Relaxed crystal structures

Zn2SnGeAs4 (I-4), relaxed in HSE06:
{"group": "I-4", "cell": {"a": 5.792, "c": 11.504}, "sites": [["Zn", "2a", 0, 0, 0], ["Zn", "2c", 0, 0.5, 0.25], ["Sn", "2b", 0, 0, 0.5], ["Ge", "2d", 0, 0.5, 0.75], ["As", "8g", 0.2362, 0.2425, 0.8699]]}

MgZn2S3 (Cmc21), relaxed in HSE06:
{"group": "Cmc2_1", "cell": {"a": 11.694, "b": 6.753, "c": 6.34}, "sites": [["Mg", "4a", 0, 0.1699, 0], ["Zn", "8b", 0.1683, 0.3347, 0.4991], ["S", "4a", 0, 0.1764, 0.6137], ["S", "8b", 0.1718, 0.3386, 0.1273]]}

La5PtSe4 (I4/mmm), relaxed in HSE06:
{"group": "I4/mmm", "cell": {"a": 4.303, "c": 30.355}, "sites": [["La", "2a", 0, 0, 0], ["La", "4e", 0, 0, 0.2021], ["La", "4e", 0, 0, 0.4021], ["Pt", "2b", 0, 0, 0.5], ["Se", "4e", 0, 0, 0.1014], ["Se", "4e", 0, 0, 0.3023]]}

Cu2GaSe2S (Cc), relaxed in HSE06:
{"group": "Cc", "cell": {"a": 6.75, "b": 11.646, "c": 6.69, "beta": 110.77}, "sites": [["Cu", "4a", 0, 0.0744, 0], ["Cu", "4a", 0.0177, 0.2402, 0.5198], ["Ga", "4a", 0.0352, 0.4143, 0.0235], ["Se", "4a", 0.3892, 0.0839, 0.1346], ["Se", "4a", 0.3951, 0.2544, 0.6372], ["S", "4a", 0.3937, 0.4172, 0.1384]]}

In5As3Se3 (Pmm2), relaxed in HSE06:
{"group": "Pmm2", "cell": {"a": 4.254, "b": 12.73, "c": 6.065}, "sites": [["In", "1a", 0, 0, 0], ["In", "2g", 0, 0.3426, 0.0086], ["In", "2h", 0.5, 0.1698, 0.504], ["As", "1c", 0.5, 0, 0.2551], ["As", "2g", 0, 0.1721, 0.7585], ["Se", "1b", 0, 0.5, 0.7555], ["Se", "2h", 0.5, 0.3445, 0.2747]]}

In5As3Se3 (Cm), relaxed in HSE06:
{"group": "Cm", "cell": {"a": 7.4, "b": 12.815, "c": 7.29, "beta": 109.59}, "sites": [["In", "4b", 0, 0.3338, 0], ["In", "2a", -0.0377, 0.5, 0.4801], ["In", "4b", 0.0035, 0.1571, 0.485], ["As", "2a", 0.0948, 0, 0.3096], ["As", "4b", 0.124, 0.3343, 0.3808], ["Se", "2a", 0.6267, 0, 0.8675], ["Se", "4b", 0.1218, 0.1633, 0.8745]]}

In5As3Se3 (Pmm2), relaxed in HSEsol:
{"group": "Pmm2", "cell": {"a": 4.206, "b": 12.566, "c": 5.973}, "sites": [["In", "1a", 0, 0, 0], ["In", "2g", 0, 0.344, 0.0099], ["In", "2h", 0.5, 0.1711, 0.5038], ["As", "1c", 0.5, 0, 0.2562], ["As", "2g", 0, 0.1729, 0.7598], ["Se", "1b", 0, 0.5, 0.7481], ["Se", "2h", 0.5, 0.3483, 0.2787]]}

In5As3Se3 (Cm), relaxed in HSEsol:
{"group": "Cm", "cell": {"a": 7.309, "b": 12.643, "c": 7.188, "beta": 109.59}, "sites": [["In", "4b", 0, 0.3334, 0], ["In", "2a", -0.039, 0.5, 0.4799], ["In", "4b", 0.004, 0.1564, 0.4854], ["As", "2a", 0.0929, 0, 0.3036], ["As", "4b", 0.1245, 0.3342, 0.3824], ["Se", "2a", 0.6307, 0, 0.8684], ["Se", "4b", 0.1203, 0.1604, 0.8765]]}

AgIn2SbTe2 (I-4m2), relaxed in HSE06:
{"group": "I-4m2", "cell": {"a": 4.584, "c": 19.703}, "sites": [["Ag", "2a", 0, 0, 0], ["In", "4e", 0, 0, 0.3333], ["Sb", "2c", 0, 0.5, 0.25], ["Te", "4f", 0, 0.5, 0.5819]]}

AgIn2SbTe2 (Cm), relaxed in HSE06:
{"group": "Cm", "cell": {"a": 15.281, "b": 4.608, "c": 6.542, "beta": 115.46}, "sites": [["Ag", "2a", 0, 0, 0], ["In", "2a", 0.3346, 0, 0.3355], ["In", "2a", 0.672, 0, 0.7024], ["Te", "2a", 0.5006, 0, 0.7591], ["Sb", "2a", 0.8428, 0, 0.1004], ["Te", "2a", 0.1663, 0, 0.4283]]}
